Relaxed structures: Fdd2 PtF4(010) on I4/mmm SnF4(001)

3 cells of PtF4(010) on 5 of SnF4(001), with [001] along [110]; the film is strained by +3.9% and +3.7% in the plane and −2.9% along its normal. The learned potential PET-MAD placed the film on the substrate, for up to three pairs of terminations. DFT then relaxed up to 6 Å on each side of the interface, with the rest of the substrate held and the rest of the film rigid, and the same atoms of each slab alone.

The interface (196 F, 24 Pt and 25 Sn atoms), relaxed in r2SCAN+rVV10:
245
Lattice="4.0647 4.0647 0 -12.1941 8.1294 0 0 0 53.76" pbc="T T F"
F -4.076 4.065 7.142
F -0.011 4.065 7.142
F 4.053 4.065 7.142
F -8.141 8.13 7.142
F -4.076 8.13 7.142
F -0.002 2.03 9.005
Sn -4.068 4.061 9.02
F -2.037 4.061 9.005
Sn -0.004 4.061 9.02
F 2.028 4.061 9.005
Sn 4.061 4.061 9.02
F -8.131 6.095 9.005
F -4.066 6.095 9.005
F -0.002 6.095 9.005
F -10.166 8.126 9.005
Sn -8.133 8.126 9.02
F -6.101 8.126 9.005
Sn -4.068 8.126 9.02
F -2.037 8.126 9.005
F -8.131 10.159 9.005
F -0.004 0.002 10.91
F -4.069 4.067 10.91
F -0.004 4.067 10.91
F -8.133 8.132 10.91
F -4.069 8.132 10.91
F -2.034 2.034 11.043
F 2.03 2.034 11.043
F -6.099 6.099 11.043
F -2.034 6.099 11.043
F -6.099 10.163 11.043
Sn -2.032 2.032 12.934
F 0 2.032 12.934
Sn 2.032 2.032 12.934
F -6.097 4.065 12.934
F -2.032 4.065 12.934
F 2.032 4.065 12.934
F -8.129 6.097 12.934
Sn -6.097 6.097 12.934
F -4.065 6.097 12.934
Sn -2.032 6.097 12.934
F 0 6.097 12.934
F -10.162 8.129 12.934
F -6.097 8.129 12.934
F -8.129 10.162 12.934
Sn -6.097 10.162 12.934
F 0 0 14.837
F -2.032 2.032 14.834
F 2.032 2.032 14.834
F -4.065 4.065 14.837
F 0 4.065 14.837
F -6.097 6.097 14.834
F -2.032 6.097 14.834
F -8.129 8.129 14.837
F -4.065 8.129 14.837
F -6.097 10.162 14.834
Sn 0 0 16.737
F 0 2.032 16.737
F -6.097 4.065 16.737
Sn -4.065 4.065 16.737
F -2.032 4.065 16.737
Sn 0 4.065 16.737
F 2.032 4.065 16.737
F -8.129 6.097 16.737
F -4.065 6.097 16.737
F 0 6.097 16.737
F -10.162 8.129 16.737
Sn -8.129 8.129 16.737
F -6.097 8.129 16.737
Sn -4.065 8.129 16.737
F -8.129 10.162 16.737
F 0 0 18.637
F -2.032 2.032 18.64
F 2.032 2.032 18.64
F -4.065 4.065 18.637
F 0 4.065 18.637
F -6.097 6.097 18.64
F -2.032 6.097 18.64
F -8.129 8.129 18.637
F -4.065 8.129 18.637
F -6.097 10.162 18.64
Sn -2.032 2.032 20.54
F 0 2.032 20.54
Sn 2.032 2.032 20.54
F -6.097 4.065 20.54
F -2.032 4.065 20.54
F 2.032 4.065 20.54
F -8.129 6.097 20.54
Sn -6.097 6.097 20.54
F -4.065 6.097 20.54
Sn -2.032 6.097 20.54
F 0 6.097 20.54
F -10.162 8.129 20.54
F -6.097 8.129 20.54
F -8.129 10.162 20.54
Sn -6.097 10.162 20.54
F 0.006 0.023 22.446
F -2.019 2.037 22.43
F 2.035 2.038 22.428
F -6.085 6.103 22.429
F -2.029 6.1 22.43
F -6.096 10.172 22.43
F -4.026 4.045 22.481
F 0 4.107 22.521
F -8.091 8.117 22.504
F -4.08 8.188 22.495
Sn 0.016 0.015 24.332
F -6.074 4.072 24.348
F -4.057 6.122 24.324
F 0.018 2.046 24.395
Sn -4.045 4.091 24.367
F -2.013 4.072 24.434
Sn 0.018 4.084 24.41
F 2.047 4.086 24.385
F -10.145 8.14 24.364
Sn -8.112 8.147 24.394
Sn -4.042 8.147 24.383
F -8.118 10.175 24.355
F -8.113 6.114 24.454
F 0.016 6.122 24.47
F -6.078 8.148 24.464
F -4.07 4.214 26.233
F -8.115 12.164 26.2
F 0.04 4.047 26.283
F -3.951 8.095 26.251
F -8.165 8.188 26.266
F -0.375 6.576 28.154
F -5.808 7.998 28.167
F 0.998 1.27 28.253
F -2.32 4.647 28.44
F -7.735 6.044 28.421
F 3.06 3.331 28.521
F -2.831 7.254 29.122
F -1.479 1.886 29.214
F -8.265 8.649 29.174
Pt -0.178 0.589 29.535
Pt -1.531 5.967 29.484
Pt -6.962 7.354 29.489
F -0.007 4.567 29.812
F -5.433 5.937 29.792
F -10.856 7.286 29.816
F -4.585 3.278 30.644
F 0.854 1.918 30.721
F -5.932 8.697 30.675
F -2.768 5.274 30.943
F -8.174 6.608 30.945
F 2.661 3.911 30.975
Pt 0.728 3.732 31.427
Pt -4.7 5.083 31.4
Pt -6.042 10.504 31.415
F -1.054 3.501 32.017
F -6.477 4.835 31.997
F -7.813 10.271 32.034
F 0.878 5.59 32.198
F -4.549 6.936 32.193
F -9.956 8.295 32.202
F -0.323 0.909 32.97
F 1.546 2.908 33.031
F -3.872 4.252 33.006
F -1.673 6.323 32.961
F -7.094 7.678 32.958
F -5.209 9.668 33.013
Pt 0.014 6.44 33.761
Pt -5.405 7.795 33.761
Pt -10.825 9.15 33.761
F -2.172 2.627 34.55
F -0.122 4.744 34.577
F -5.542 6.099 34.577
F -10.961 7.454 34.577
F -3.527 8.047 34.55
F -8.946 9.402 34.55
F 0.538 1.943 35.296
F -4.882 3.298 35.296
F 2.596 4.067 35.264
F -2.823 5.422 35.264
F -8.243 6.777 35.264
F -6.237 8.718 35.296
Pt -1.342 1.698 36.082
Pt -2.697 7.118 36.082
Pt -8.117 8.473 36.082
F -1.139 3.582 36.866
F -6.559 4.936 36.866
F 1.059 5.604 36.924
F -4.361 6.959 36.924
F -9.78 8.314 36.924
F -7.914 10.356 36.866
F -0.456 0.87 37.634
F 1.74 2.89 37.569
F -3.68 4.245 37.569
F -1.811 6.289 37.634
F -7.23 7.644 37.634
F -5.035 9.665 37.569
Pt -2.018 4.407 38.419
Pt -7.438 5.762 38.419
Pt -8.792 11.182 38.419
F -2.154 2.711 39.236
F -0.14 4.66 39.209
F -5.559 6.015 39.209
F -10.979 7.369 39.209
F -3.509 8.131 39.236
F -8.929 9.486 39.236
F 0.564 2.035 39.923
F -4.856 3.389 39.923
F -6.21 8.809 39.923
F 2.57 3.976 39.954
F -2.849 5.331 39.954
F -8.269 6.686 39.954
Pt 0.69 3.731 40.741
Pt -4.729 5.085 40.741
Pt -6.084 10.505 40.741
F 0.907 5.583 41.549
F -4.513 6.938 41.549
F -9.932 8.293 41.549
F -0.962 3.586 41.574
F -6.381 4.941 41.574
F -7.736 10.361 41.574
F 1.546 2.858 42.304
F -3.873 4.213 42.304
F -5.228 9.633 42.304
F -0.407 0.699 42.587
F -1.762 6.118 42.587
F -7.181 7.473 42.587
Pt 0.049 6.439 43.105
Pt -5.371 7.794 43.105
Pt -10.791 9.149 43.105
F -2.055 2.681 43.517
F -3.41 8.101 43.517
F -8.83 9.456 43.517
F 0.157 4.653 43.912
F -5.262 6.008 43.912
F -10.682 7.362 43.912
F 0.65 1.827 44.732
F -4.769 3.182 44.732
F -6.124 8.602 44.732
Pt -0.888 3.221 45.037
Pt -6.307 4.576 45.037
Pt -7.662 9.996 45.037
F -2.197 4.486 45.439
F -7.617 5.841 45.439
F -8.972 11.26 45.439
F -1.745 1.905 46.016
F -3.1 7.325 46.016
F -8.519 8.68 46.016
F 0.213 3.67 46.479
F -5.207 5.025 46.479
F -6.562 10.445 46.479

The strained slab of Fdd2 PtF4(010) alone (96 F and 24 Pt atoms), relaxed in r2SCAN+rVV10:
120
Lattice="4.0647 4.0647 0 -12.1941 8.1294 0 0 0 32" pbc="T T F"
F 1.061 1.289 6.881
F -0.293 6.709 6.877
F -5.711 8.063 6.875
F -7.65 6.117 7.148
F 3.183 3.405 7.16
F -2.229 4.757 7.152
F -1.394 1.942 7.882
F -2.743 7.365 7.879
F -8.16 8.722 7.876
Pt -0.087 0.653 8.208
Pt -1.44 6.071 8.204
Pt -6.858 7.427 8.203
F 0.089 4.657 8.518
F -5.328 6.011 8.512
F -10.752 7.365 8.515
F 0.942 1.996 9.388
F -4.478 3.352 9.385
F -5.832 8.77 9.384
F 2.753 3.989 9.663
F -2.664 5.344 9.66
F -8.083 6.697 9.657
Pt 0.82 3.804 10.122
Pt -4.599 5.16 10.119
Pt -5.953 10.577 10.118
F -0.959 3.566 10.725
F -6.379 4.922 10.717
F -7.733 10.338 10.717
F 0.974 5.659 10.908
F -4.444 7.012 10.91
F -9.865 8.364 10.91
F -0.228 0.974 11.68
F 1.655 2.965 11.72
F -3.769 4.319 11.717
F -1.58 6.391 11.672
F -7.001 7.749 11.675
F -5.125 9.739 11.719
Pt 0.11 6.508 12.471
Pt -5.309 7.863 12.471
Pt -10.729 9.218 12.471
F -2.076 2.695 13.261
F -0.026 4.812 13.288
F -5.446 6.167 13.288
F -10.865 7.521 13.288
F -3.431 8.115 13.261
F -8.85 9.47 13.261
F 0.634 2.011 14.007
F -4.786 3.366 14.007
F 2.692 4.135 13.975
F -2.727 5.49 13.975
F -8.147 6.845 13.975
F -6.141 8.786 14.007
Pt -1.246 1.766 14.793
Pt -2.601 7.186 14.793
Pt -8.021 8.541 14.793
F -1.043 3.65 15.576
F -6.463 5.005 15.576
F 1.155 5.673 15.634
F -4.265 7.027 15.634
F -9.684 8.382 15.634
F -7.818 10.424 15.576
F -0.36 0.938 16.345
F 1.836 2.958 16.28
F -3.584 4.313 16.28
F -1.715 6.357 16.345
F -7.134 7.712 16.345
F -4.939 9.733 16.28
Pt -1.922 4.476 17.13
Pt -7.341 5.83 17.13
Pt -8.696 11.25 17.13
F -2.058 2.779 17.946
F -0.044 4.728 17.919
F -5.463 6.082 17.919
F -10.883 7.437 17.919
F -3.413 8.199 17.946
F -8.833 9.554 17.946
F 0.66 2.103 18.633
F -4.76 3.458 18.633
F -6.114 8.877 18.633
F 2.666 4.044 18.665
F -2.753 5.399 18.665
F -8.173 6.754 18.665
Pt 0.786 3.799 19.451
Pt -4.633 5.153 19.451
Pt -5.988 10.573 19.451
F -0.866 3.654 20.284
F -6.285 5.009 20.284
F 1.003 5.651 20.26
F -4.417 7.006 20.26
F -9.836 8.361 20.26
F -7.64 10.429 20.284
F 1.642 2.926 21.014
F -3.777 4.281 21.014
F -5.132 9.701 21.014
F -0.311 0.767 21.298
F -1.666 6.186 21.298
F -7.085 7.541 21.298
Pt 0.145 6.507 21.816
Pt -5.275 7.862 21.816
Pt -10.695 9.217 21.816
F -1.96 2.749 22.228
F -3.314 8.169 22.228
F -8.734 9.524 22.228
F 0.253 4.721 22.622
F -5.166 6.075 22.622
F -10.586 7.43 22.622
F 0.746 1.895 23.443
F -4.673 3.25 23.443
F -6.028 8.67 23.443
Pt -0.792 3.289 23.748
Pt -6.211 4.644 23.748
Pt -7.566 10.064 23.748
F -2.101 4.554 24.15
F -7.521 5.909 24.15
F -8.876 11.328 24.15
F -1.649 1.973 24.726
F -3.004 7.393 24.726
F -8.423 8.748 24.726
F 0.309 3.738 25.19
F -5.111 5.093 25.19
F -6.466 10.513 25.19
